Relaxed surfaces of Cs5Se12Y6Cu (P-62m)

Miller indices refer to the conventional cell with roughly a = 7.2 Å, c = 33.5 Å. A slab's termination, or an adsorbate's site, needn't be the most stable one. Unless it was free, the lattice is the bulk crystal's, which may come from another functional.

A (0001) slab (20 Cs, 4 Cu, 48 Se and 24 Y atoms), relaxed in r2SCAN+rVV10:
96
Lattice="7.2358 0 0 0 12.5328 0 0 0 50.0395" pbc="T T F"
Cs 5.922 1.916 8.356
Cs 5.853 6.412 8.354
Cs 1.256 10.457 8.455
Se 7.132 4.176 10.746
Se 7.195 0 10.819
Se 3.583 2.077 10.77
Se 3.573 6.28 10.798
Se 7.191 8.342 10.795
Se 3.619 10.44 10.781
Y 2.34 4.15 12.239
Y 2.436 0.004 12.324
Y 2.373 8.381 12.321
Y 5.969 10.405 12.349
Y 5.944 2.139 12.405
Y 6.011 6.252 12.399
Se 1.15 2.056 13.945
Se 1.203 6.249 13.946
Se 4.715 4.211 13.979
Se 4.749 8.307 13.988
Se 1.152 10.485 13.958
Se 4.842 12.522 13.986
Cu 7.214 0.002 14.198
Cu 3.551 6.264 14.213
Cs 3.562 2.077 16.803
Cs 7.192 4.167 16.796
Cs 7.201 8.351 16.797
Cs 3.571 10.44 16.804
Se 1.153 2.071 19.278
Se 4.772 4.178 19.274
Se 1.172 6.258 19.274
Se 4.774 8.338 19.274
Se 1.154 10.446 19.278
Se 4.788 12.525 19.278
Y 5.983 2.081 20.835
Y 2.366 4.17 20.833
Y 5.984 6.258 20.832
Y 2.367 8.346 20.833
Y 5.984 10.436 20.835
Y 2.365 12.525 20.836
Se 3.571 2.082 22.418
Se 7.19 4.17 22.416
Se 3.573 6.258 22.414
Se 7.19 8.346 22.416
Se 3.572 10.435 22.417
Se 7.189 12.525 22.417
Cs 1.16 2.081 25.02
Cs 4.778 4.17 25.02
Cs 1.16 6.258 25.019
Cs 4.778 8.347 25.019
Cs 1.16 10.436 25.02
Cs 4.778 12.525 25.021
Se 3.572 2.08 27.624
Se 7.19 4.169 27.622
Se 3.571 6.258 27.623
Se 7.189 8.348 27.622
Se 3.572 10.437 27.623
Se 7.19 12.525 27.625
Y 5.985 2.08 29.206
Y 2.366 4.17 29.205
Y 5.983 6.258 29.203
Y 2.365 8.347 29.205
Y 5.984 10.436 29.206
Y 2.366 12.524 29.208
Se 1.156 2.072 30.766
Se 4.772 4.18 30.762
Se 1.17 6.259 30.761
Se 4.771 8.337 30.762
Se 1.154 10.444 30.766
Se 4.79 12.524 30.766
Cs 3.583 2.085 33.242
Cs 7.189 4.173 33.235
Cs 7.18 8.344 33.236
Cs 3.574 10.434 33.243
Cu 3.596 6.269 35.841
Cu 7.169 12.53 35.826
Se 1.132 2.041 36.052
Se 4.77 4.218 36.081
Se 1.224 6.255 36.054
Se 4.768 8.323 36.095
Se 1.097 10.478 36.061
Se 4.821 12.515 36.093
Y 2.326 8.405 37.634
Y 2.393 12.519 37.64
Y 5.991 2.115 37.718
Y 2.351 4.139 37.691
Y 6.054 6.271 37.716
Y 5.958 10.417 37.8
Se 7.191 0.013 39.242
Se 3.573 2.075 39.245
Se 3.577 6.267 39.221
Se 0.001 4.173 39.259
Se 7.201 8.343 39.269
Se 3.514 10.443 39.293
Cs 4.874 4.191 41.584
Cs 2.235 0.146 41.686
Cs 2.304 8.182 41.683

A (10-11) slab (20 Cs, 4 Cu, 48 Se and 24 Y atoms), relaxed in r2SCAN+rVV10 with the first 36 atoms held:
96
Lattice="7.2358 0 0 3.6179 34.2379 0 0 0 29.7399" pbc="T T F"
Y 9.629 27.454 12.58
Se 3.618 17.191 12.761
Se 7.236 29.011 12.837
Y 6.03 18.736 13.049
Se 4.839 8.607 13.288
Se 8.434 20.276 13.349
Cs 4.817 31.564 13.3
Y 2.412 10.15 13.575
Cs 3.618 22.647 13.777
Se 7.236 34.113 13.787
Se 7.236 11.694 13.862
Y 6.011 1.42 14.107
Se 1.181 3.01 14.326
Cs 4.824 14.252 14.338
Se 8.417 25.494 14.351
Y 6.011 27.083 14.57
Se 7.236 16.81 14.815
Cs 3.618 5.856 14.9
Se 3.618 28.628 14.89
Y 2.412 18.354 15.102
Se 1.198 8.227 15.328
Se 4.839 19.897 15.389
Cs 8.435 31.177 15.376
Y 6.03 9.768 15.628
Se 3.618 33.731 15.84
Se 3.618 11.312 15.916
Y 2.393 1.05 16.097
Cu 7.236 24.848 16.311
Cs 8.442 13.869 16.392
Se 4.874 25.119 16.362
Se 4.799 2.612 16.465
Y 9.685 26.695 16.655
Se 3.618 16.427 16.868
Se 7.236 28.232 16.941
Cs 7.236 5.474 16.954
Y 6.03 17.971 17.155
Cs 7.395 9.129 7.55
Se 4.637 26.682 8.227
Se 7.363 29.67 8.597
Cs 5.058 32.402 8.675
Y 9.6 28.13 8.772
Se 4.441 9.502 8.984
Se 7.319 12.294 9.455
Se 3.736 0.806 9.565
Cs 5.053 15.197 9.762
Y 2.39 10.959 9.935
Cu 3.647 25.906 10.208
Y 5.994 2.114 10.3
Se 1.005 3.727 10.269
Se 8.461 26.182 10.303
Y 6.049 27.873 10.37
Se 7.351 17.71 10.602
Cs 3.606 6.549 10.707
Se 3.652 29.466 10.796
Cs 8.376 31.972 11.11
Se 1.111 8.935 11.212
Se 4.619 20.59 11.154
Cs 7.121 22.943 11.226
Y 2.386 19.049 11.284
Y 6.02 10.536 11.494
Se 0.053 0.168 11.691
Y 2.431 1.813 11.91
Se 3.719 12.233 11.861
Cs 8.356 14.694 12.144
Se 4.827 25.877 12.247
Se 4.837 3.429 12.394
Cu 7.267 3.744 12.411
Se 4.751 7.849 17.332
Se 8.445 19.462 17.469
Cs 4.769 30.791 17.569
Cs 3.52 21.956 17.82
Y 2.366 9.369 17.886
Se 7.262 33.261 17.876
Se 7.251 11.036 17.957
Y 6.031 0.634 18.327
Se 1.209 2.304 18.362
Se 8.256 24.795 18.425
Cu 3.618 2.598 18.512
Y 5.977 26.411 18.468
Cs 4.743 13.452 18.567
Se 7.256 15.941 18.874
Se 3.689 27.729 19.051
Y 5.982 9.082 19.403
Y 2.384 17.501 19.398
Se 0.986 7.597 19.535
Se 4.761 19.199 19.467
Y 2.342 0.368 19.907
Se 3.749 10.473 20.125
Cs 8.66 30.396 20.069
Se 3.737 33.04 20.066
Cs 7.384 21.382 20.23
Se 4.623 1.774 20.467
Y 5.979 17.231 20.913
Cs 1.397 12.977 21.083
Se 3.764 15.674 21.094
Se 8.248 18.474 21.671

A (10-11) slab (30 Cs, 6 Cu, 72 Se and 36 Y atoms), relaxed in r2SCAN+rVV10 with the first 35 atoms held:
144
Lattice="7.2358 0 0 3.6179 34.2379 0 0 0 35.9004" pbc="T T F"
Se 3.618 33.731 15.84
Se 3.618 11.312 15.916
Y 2.393 1.05 16.097
Cu 7.236 24.848 16.311
Cs 8.442 13.869 16.392
Se 4.874 25.119 16.362
Se 4.799 2.612 16.465
Y 9.685 26.695 16.655
Se 3.618 16.427 16.868
Se 7.236 28.232 16.941
Cs 7.236 5.474 16.954
Y 6.03 17.971 17.155
Se 4.816 7.84 17.407
Se 8.434 19.517 17.43
Cs 4.837 30.797 17.419
Y 2.412 9.385 17.682
Cs 3.618 21.882 17.884
Se 7.236 33.362 17.896
Se 7.236 10.93 17.969
Y 6.067 0.662 18.182
Cs 4.824 13.487 18.446
Se 8.417 24.745 18.373
Se 1.256 2.237 18.476
Cu 3.618 2.508 18.526
Y 6.011 26.307 18.74
Se 7.236 16.044 18.922
Se 3.618 27.864 18.997
Y 2.412 17.589 19.209
Se 1.221 7.46 19.448
Se 4.816 19.13 19.509
Cs 8.435 30.417 19.461
Y 6.03 9.003 19.735
Cs 7.236 21.5 19.937
Se 3.618 32.966 19.947
Se 3.618 10.547 20.023
Cs 7.392 9.209 7.545
Se 4.613 26.693 8.238
Se 7.354 29.673 8.605
Cs 5.041 32.384 8.689
Y 9.591 28.14 8.826
Se 4.407 9.58 8.972
Se 7.32 12.325 9.433
Se 3.723 0.813 9.574
Cs 5.023 15.221 9.75
Y 2.367 10.992 10.019
Cu 3.636 25.913 10.228
Y 5.98 2.096 10.348
Se 0.975 3.728 10.29
Se 8.46 26.185 10.356
Y 6.041 27.863 10.374
Se 7.362 17.779 10.541
Cs 3.59 6.593 10.666
Se 3.657 29.471 10.846
Cs 7.141 22.855 11.043
Se 4.546 20.594 11.119
Cs 8.377 31.966 11.097
Se 1.079 8.945 11.242
Y 5.986 10.581 11.442
Y 2.359 19.031 11.431
Se 0.047 0.157 11.748
Y 2.417 1.828 11.901
Se 3.704 12.28 11.939
Cs 8.315 14.719 12.096
Se 4.837 25.877 12.248
Se 4.83 3.422 12.443
Cu 7.248 3.736 12.441
Y 9.64 27.434 12.663
Se 3.664 17.061 12.761
Se 7.249 28.991 12.819
Y 5.997 18.77 12.916
Se 4.79 8.674 13.206
Cs 4.874 31.548 13.332
Se 8.333 20.371 13.426
Y 2.383 10.138 13.685
Se 7.22 11.696 13.773
Cs 3.669 22.719 13.777
Se 7.23 34.155 13.753
Y 6.007 1.404 14.182
Se 1.188 3.007 14.341
Se 8.425 25.45 14.352
Cs 4.899 14.282 14.457
Y 6.031 27.088 14.549
Se 7.235 16.852 14.747
Cs 3.613 5.82 14.898
Se 3.634 28.627 14.918
Y 2.399 18.344 15.193
Se 1.178 8.235 15.307
Se 4.819 19.851 15.327
Cs 8.432 31.19 15.332
Y 6.016 9.76 15.638
Y 2.4 0.264 20.318
Se 4.804 1.881 20.479
Se 4.799 24.346 20.486
Cs 8.44 13.097 20.582
Y 9.624 25.957 20.66
Se 3.617 15.67 20.955
Cs 7.204 4.652 21.062
Se 7.223 27.44 21.069
Y 6.02 17.211 21.328
Se 8.45 18.758 21.534
Cs 4.861 30.047 21.521
Se 4.814 7.118 21.558
Y 2.404 8.638 21.746
Se 7.238 32.577 22.003
Se 7.217 10.151 22.071
Y 9.629 34.131 22.213
Cu 3.616 23.608 22.383
Se 8.439 23.942 22.377
Cs 4.878 12.734 22.526
Se 1.194 1.446 22.6
Y 6.025 25.527 22.924
Se 7.222 15.317 23.072
Se 3.653 27.183 23.085
Y 2.402 16.84 23.259
Cs 3.672 4.336 23.485
Se 1.125 6.709 23.516
Se 4.803 18.339 23.671
Cs 8.361 29.62 23.738
Y 5.971 8.273 24.032
Cs 7.145 20.795 23.98
Se 3.645 32.087 24.008
Se 3.617 9.946 24.098
Se 4.839 1.108 24.509
Se 4.571 23.605 24.539
Y 9.579 25.254 24.487
Y 6.034 33.695 24.484
Cu 7.251 1.409 24.643
Cs 8.338 12.332 24.717
Se 3.629 14.803 25.002
Se 7.316 26.524 25.245
Y 2.336 8.023 25.554
Y 5.984 16.368 25.574
Se 8.37 18.06 25.619
Se 4.61 6.612 25.862
Y 9.587 33.416 26.05
Cs 5.025 29.218 26.237
Se 7.352 31.867 26.228
Se 7.342 9.387 26.3
Cs 3.752 20.214 26.447
Se 1.004 0.6 26.612
Y 2.343 16.078 27.044
Cs 4.96 11.859 27.232
Se 7.362 14.533 27.265
Se 4.604 17.298 27.863

A (11-23) slab (30 Cs, 6 Cu, 72 Se and 36 Y atoms), relaxed in r2SCAN+rVV10 with the first 73 atoms held:
144
Lattice="12.5328 0 0 6.2664 35.3662 0 0 0 30.1569" pbc="T T F"
Cs 10.444 20.444 12.99
Cs 14.622 20.444 12.99
Se 8.355 32.284 13.007
Se 12.533 32.297 13.011
Se 16.71 32.284 13.007
Se 4.178 9.101 13.134
Se 8.355 9.101 13.134
Se 12.533 9.1 13.134
Y 8.387 25.109 13.208
Y 16.678 25.109 13.208
Se 2.076 5.744 13.311
Se 6.266 5.737 13.332
Se 10.457 5.744 13.311
Y 12.533 25.092 13.261
Se 4.191 17.784 13.392
Se 8.342 17.784 13.392
Se 12.533 17.777 13.413
Cs 6.266 29.44 13.371
Cs 10.455 29.447 13.352
Cs 14.61 29.447 13.352
Cu 6.266 22.945 13.797
Cu 6.266 0.208 14.068
Y 6.266 15.918 14.065
Y 10.444 15.917 14.065
Y 14.621 15.917 14.065
Se 4.178 14.052 14.731
Se 8.355 14.052 14.731
Se 12.533 14.053 14.731
Cs 2.089 2.709 14.874
Cs 10.444 2.709 14.874
Y 4.178 6.865 14.947
Y 8.355 6.865 14.947
Y 12.533 6.865 14.947
Se 6.266 26.221 14.853
Se 10.444 26.235 14.858
Se 14.622 26.235 14.858
Se 4.221 22.845 15.005
Se 8.312 22.845 15.005
Cs 2.089 11.206 15.08
Cs 6.266 11.206 15.08
Cs 10.444 11.206 15.08
Se 12.533 22.822 15.077
Se 10.487 34.949 15.107
Se 14.578 34.949 15.107
Se 6.266 34.926 15.178
Y 12.533 33.034 15.822
Y 8.387 33.051 15.769
Y 16.678 33.051 15.769
Cs 4.178 19.334 16.434
Cs 8.355 19.334 16.434
Se 6.266 31.187 16.455
Se 10.444 31.174 16.45
Se 14.622 31.174 16.45
Se 2.089 7.99 16.577
Se 6.266 7.99 16.577
Se 10.444 7.99 16.577
Y 6.266 23.981 16.704
Y 10.412 23.998 16.651
Y 14.654 23.998 16.651
Se 4.191 4.633 16.754
Se 8.342 4.633 16.754
Se 12.533 4.627 16.775
Se 10.457 16.673 16.835
Se 14.609 16.673 16.835
Cs 8.344 28.336 16.795
Cs 12.533 28.33 16.814
Cs 16.722 28.336 16.795
Se 6.266 16.666 16.856
Cu 12.533 21.835 17.24
Y 4.178 14.807 17.508
Y 8.355 14.807 17.508
Y 12.533 14.807 17.508
Cu 6.266 34.464 17.511
Se 12.533 25.305 8.352
Se 4.056 7.112 9.906
Se 8.476 7.112 9.906
Y 10.536 26.144 10.118
Y 14.529 26.144 10.118
Cu 12.533 23.994 10.329
Cs 4.013 3.689 11.062
Cs 8.519 3.689 11.062
Se 8.507 27.296 11.428
Se 16.559 27.296 11.428
Y 6.266 7.757 11.495
Se 10.526 23.842 11.624
Se 14.54 23.842 11.624
Se 12.533 27.373 11.568
Se 2.082 0.527 11.665
Se 10.45 0.527 11.665
Se 6.266 0.594 11.746
Y 2.282 7.926 11.748
Y 10.251 7.926 11.748
Se 6.266 23.944 11.744
Y 10.369 34.24 12.422
Y 14.696 34.24 12.422
Y 6.266 34.295 12.445
Se 6.266 12.892 18.073
Se 10.456 12.876 18.081
Se 14.61 12.876 18.081
Y 2.119 5.935 18.348
Y 10.414 5.935 18.348
Se 8.349 25.079 18.322
Se 16.716 25.079 18.322
Cs 3.976 1.579 18.497
Cs 8.557 1.579 18.497
Cs 4.207 10.025 18.513
Cs 8.326 10.025 18.513
Se 10.519 21.711 18.513
Se 14.547 21.711 18.513
Se 12.533 25.214 18.454
Y 6.266 5.665 18.556
Cs 12.533 10.003 18.598
Se 8.266 33.773 18.64
Se 16.8 33.773 18.64
Se 12.533 33.839 18.82
Y 6.266 31.719 19.116
Y 10.246 31.803 19.057
Y 14.819 31.803 19.057
Y 12.533 22.875 19.789
Se 4.109 6.865 20.045
Se 8.423 6.865 20.045
Cs 10.315 18.038 20.008
Cs 14.751 18.038 20.008
Se 8.342 30.048 19.988
Se 16.723 30.048 19.988
Se 6.266 3.382 20.105
Se 12.533 6.68 20.062
Se 12.533 30.198 20.299
Se 4.182 15.32 20.37
Se 8.351 15.32 20.37
Se 12.533 15.374 20.388
Cs 6.266 26.962 20.359
Cs 10.335 27.158 20.516
Cs 14.731 27.158 20.516
Cu 12.533 32.442 20.613
Y 6.266 13.395 20.766
Y 10.425 13.385 20.771
Y 14.641 13.385 20.771
Se 4.179 11.694 21.665
Se 8.354 11.694 21.665
Se 12.533 11.736 21.697
Cs 6.266 8.769 22.132
Cs 2.07 8.806 22.158
Cs 10.462 8.806 22.158
